Relaxed structures: FrAgSnCl2F4

Biaxial strain was applied to FrAgSnCl2F4 in the (001) plane. Positive strain is tensile. Indices refer to the conventional cell of the ordered crystal (C2). The atoms and the rest of the lattice relaxed, so that the only stress is the imposed one.

FrAgSnCl2F4 (C2), relaxed in PBEsol:
{"group": "C2", "cell": {"a": 6.593, "b": 10.416, "c": 6.734, "beta": 99.71}, "sites": [["Ag", "2b", 0, 0.6696, 0.5], ["Cl", "4c", 0.2485, 0.8157, 0.7285], ["F", "4c", 0.149, 0.4676, 0.6627], ["F", "4c", 0.1687, 0.1965, 0.6687], ["Fr", "2a", 0, 0.0444, 0], ["Sn", "2b", 0, 0.3264, 0.5]]}

FrAgSnCl2F4 (C2), relaxed in r2SCAN:
{"group": "C2", "cell": {"a": 6.502, "b": 10.62, "c": 6.795, "beta": 99.43}, "sites": [["Ag", "2b", 0, 0.6623, 0.5], ["Cl", "4c", 0.2487, 0.8184, 0.7305], ["F", "4c", 0.1532, 0.4643, 0.6582], ["F", "4c", 0.1712, 0.199, 0.6629], ["Fr", "2a", 0, 0.0474, 0], ["Sn", "2b", 0, 0.3268, 0.5]]}

FrAgSnCl2F4 (C2), relaxed in r2SCAN+rVV10:
{"group": "C2", "cell": {"a": 6.371, "b": 10.64, "c": 6.657, "beta": 99.26}, "sites": [["Ag", "2b", 0, 0.6596, 0.5], ["Cl", "4c", 0.2456, 0.8193, 0.7366], ["F", "4c", 0.1577, 0.4638, 0.6598], ["F", "4c", 0.1742, 0.1987, 0.6647], ["Fr", "2a", 0, 0.0499, 0], ["Sn", "2b", 0, 0.3269, 0.5]]}

FrAgSnCl2F4 (C2), -0.8% biaxial strain in the (001) plane, relaxed in HSE06:
{"group": "C2", "cell": {"a": 6.608, "b": 10.658, "c": 6.856, "beta": 99.44}, "sites": [["Ag", "2b", 0, 0.666, 0.5], ["Cl", "4c", 0.2477, 0.3176, 0.2725], ["F", "4c", 0.15, 0.4632, 0.6573], ["F", "4c", 0.1666, 0.2, 0.6622], ["Fr", "2a", 0, 0.0453, 0], ["Sn", "2b", 0, 0.3269, 0.5]]}

FrAgSnCl2F4 (C2), -0.8% biaxial strain in the (001) plane, relaxed in PBEsol:
{"group": "C2", "cell": {"a": 6.54, "b": 10.331, "c": 6.786, "beta": 99.61}, "sites": [["Ag", "2b", 0, 0.6702, 0.5], ["Cl", "4c", 0.2485, 0.8167, 0.729], ["F", "4c", 0.1517, 0.4678, 0.6612], ["F", "4c", 0.1696, 0.1949, 0.6671], ["Fr", "2a", 0, 0.045, 0], ["Sn", "2b", 0, 0.326, 0.5]]}

FrAgSnCl2F4 (C2), -0.8% biaxial strain in the (001) plane, relaxed in r2SCAN:
{"group": "C2", "cell": {"a": 6.436, "b": 10.554, "c": 6.865, "beta": 99.41}, "sites": [["Ag", "2b", 0, 0.6622, 0.5], ["Cl", "4c", 0.2483, 0.8195, 0.7303], ["F", "4c", 0.1567, 0.4643, 0.6561], ["F", "4c", 0.1721, 0.1977, 0.6609], ["Fr", "2a", 0, 0.0483, 0], ["Sn", "2b", 0, 0.3266, 0.5]]}

FrAgSnCl2F4 (C2), -0.8% biaxial strain in the (001) plane, relaxed in r2SCAN+rVV10:
{"group": "C2", "cell": {"a": 6.346, "b": 10.517, "c": 6.739, "beta": 99.36}, "sites": [["Ag", "2b", 0, 0.6608, 0.5], ["Cl", "4c", 0.2464, 0.8205, 0.7351], ["F", "4c", 0.1602, 0.4642, 0.6581], ["F", "4c", 0.1742, 0.1966, 0.6631], ["Fr", "2a", 0, 0.0503, 0], ["Sn", "2b", 0, 0.3264, 0.5]]}

FrAgSnCl2F4 (C2), +0.8% biaxial strain in the (001) plane, relaxed in HSE06:
{"group": "C2", "cell": {"a": 6.715, "b": 10.83, "c": 6.742, "beta": 99.59}, "sites": [["Ag", "2b", 0, 0.665, 0.5], ["Cl", "4c", 0.2488, 0.3163, 0.2739], ["F", "4c", 0.1448, 0.4626, 0.6608], ["F", "4c", 0.1635, 0.2027, 0.6664], ["Fr", "2a", 0, 0.0445, 0], ["Sn", "2b", 0, 0.3274, 0.5]]}

FrAgSnCl2F4 (C2), +0.8% biaxial strain in the (001) plane, relaxed in PBEsol:
{"group": "C2", "cell": {"a": 6.646, "b": 10.498, "c": 6.681, "beta": 99.86}, "sites": [["Ag", "2b", 0, 0.6692, 0.5], ["Cl", "4c", 0.2488, 0.8148, 0.7281], ["F", "4c", 0.1467, 0.4674, 0.6641], ["F", "4c", 0.168, 0.198, 0.6706], ["Fr", "2a", 0, 0.0436, 0], ["Sn", "2b", 0, 0.3266, 0.5]]}

FrAgSnCl2F4 (C2), +0.8% biaxial strain in the (001) plane, relaxed in r2SCAN:
{"group": "C2", "cell": {"a": 6.54, "b": 10.724, "c": 6.729, "beta": 99.42}, "sites": [["Ag", "2b", 0, 0.6613, 0.5], ["Cl", "4c", 0.2479, 0.8176, 0.7308], ["F", "4c", 0.1508, 0.4639, 0.6597], ["F", "4c", 0.1705, 0.2006, 0.6644], ["Fr", "2a", 0, 0.0472, 0], ["Sn", "2b", 0, 0.3271, 0.5]]}

FrAgSnCl2F4 (C2), +0.8% biaxial strain in the (001) plane, relaxed in r2SCAN+rVV10:
{"group": "C2", "cell": {"a": 6.448, "b": 10.686, "c": 6.584, "beta": 99.35}, "sites": [["Ag", "2b", 0, 0.6604, 0.5], ["Cl", "4c", 0.2473, 0.8182, 0.7378], ["F", "4c", 0.1544, 0.4641, 0.6615], ["F", "4c", 0.1737, 0.1998, 0.6661], ["Fr", "2a", 0, 0.0485, 0], ["Sn", "2b", 0, 0.3271, 0.5]]}

FrAgSnCl2F4 (C2), +1.6% biaxial strain in the (001) plane, relaxed in HSE06:
{"group": "C2", "cell": {"a": 6.768, "b": 10.916, "c": 6.69, "beta": 99.73}, "sites": [["Ag", "2b", 0, 0.6645, 0.5], ["Cl", "4c", 0.2492, 0.3157, 0.275], ["F", "4c", 0.1425, 0.4622, 0.6625], ["F", "4c", 0.1618, 0.204, 0.6686], ["Fr", "2a", 0, 0.044, 0], ["Sn", "2b", 0, 0.3277, 0.5]]}

FrAgSnCl2F4 (C2), +1.6% biaxial strain in the (001) plane, relaxed in PBEsol:
{"group": "C2", "cell": {"a": 6.698, "b": 10.581, "c": 6.621, "beta": 100.03}, "sites": [["Ag", "2b", 0, 0.6684, 0.5], ["Cl", "4c", 0.2486, 0.814, 0.7276], ["F", "4c", 0.1445, 0.4671, 0.6663], ["F", "4c", 0.1664, 0.1996, 0.673], ["Fr", "2a", 0, 0.043, 0], ["Sn", "2b", 0, 0.3271, 0.5]]}

FrAgSnCl2F4 (C2), +1.6% biaxial strain in the (001) plane, relaxed in r2SCAN:
{"group": "C2", "cell": {"a": 6.592, "b": 10.809, "c": 6.663, "beta": 99.5}, "sites": [["Ag", "2b", 0, 0.6609, 0.5], ["Cl", "4c", 0.248, 0.8167, 0.731], ["F", "4c", 0.1483, 0.4637, 0.6614], ["F", "4c", 0.1695, 0.2021, 0.6663], ["Fr", "2a", 0, 0.0466, 0], ["Sn", "2b", 0, 0.3275, 0.5]]}

FrAgSnCl2F4 (C2), +1.6% biaxial strain in the (001) plane, relaxed in r2SCAN+rVV10:
{"group": "C2", "cell": {"a": 6.5, "b": 10.771, "c": 6.508, "beta": 99.3}, "sites": [["Ag", "2b", 0, 0.6602, 0.5], ["Cl", "4c", 0.2473, 0.8172, 0.7389], ["F", "4c", 0.1515, 0.4639, 0.6635], ["F", "4c", 0.1729, 0.2013, 0.6679], ["Fr", "2a", 0, 0.0477, 0], ["Sn", "2b", 0, 0.3274, 0.5]]}

FrAgSnCl2F4 (C2), +1.6% biaxial strain in the (001) plane, other dimensions held, relaxed in HSE06:
{"group": "C2", "cell": {"a": 6.768, "b": 10.916, "c": 6.796, "beta": 99.6}, "sites": [["Ag", "2b", 0, 0.6643, 0.5], ["Cl", "4c", 0.2498, 0.3157, 0.2777], ["F", "4c", 0.142, 0.462, 0.6604], ["F", "4c", 0.1609, 0.204, 0.6667], ["Fr", "2a", 0, 0.0448, 0], ["Sn", "2b", 0, 0.3275, 0.5]]}

FrAgSnCl2F4 (C2), +1.6% biaxial strain in the (001) plane, other dimensions held, relaxed in PBEsol:
{"group": "C2", "cell": {"a": 6.698, "b": 10.581, "c": 6.737, "beta": 99.87}, "sites": [["Ag", "2b", 0, 0.6686, 0.5], ["Cl", "4c", 0.2482, 0.8139, 0.7244], ["F", "4c", 0.1446, 0.467, 0.6635], ["F", "4c", 0.1658, 0.1996, 0.6704], ["Fr", "2a", 0, 0.0437, 0], ["Sn", "2b", 0, 0.3268, 0.5]]}

FrAgSnCl2F4 (C2), +1.6% biaxial strain in the (001) plane, other dimensions held, relaxed in r2SCAN:
{"group": "C2", "cell": {"a": 6.592, "b": 10.809, "c": 6.801, "beta": 99.61}, "sites": [["Ag", "2b", 0, 0.6604, 0.5], ["Cl", "4c", 0.2472, 0.8171, 0.7259], ["F", "4c", 0.1483, 0.4634, 0.6592], ["F", "4c", 0.1686, 0.202, 0.6642], ["Fr", "2a", 0, 0.0474, 0], ["Sn", "2b", 0, 0.3271, 0.5]]}

FrAgSnCl2F4 (C2), +1.6% biaxial strain in the (001) plane, other dimensions held, relaxed in r2SCAN+rVV10:
{"group": "C2", "cell": {"a": 6.5, "b": 10.771, "c": 6.659, "beta": 99.53}, "sites": [["Ag", "2b", 0, 0.6595, 0.5], ["Cl", "4c", 0.2465, 0.8178, 0.7326], ["F", "4c", 0.1519, 0.4636, 0.6611], ["F", "4c", 0.1718, 0.201, 0.6657], ["Fr", "2a", 0, 0.0486, 0], ["Sn", "2b", 0, 0.3272, 0.5]]}
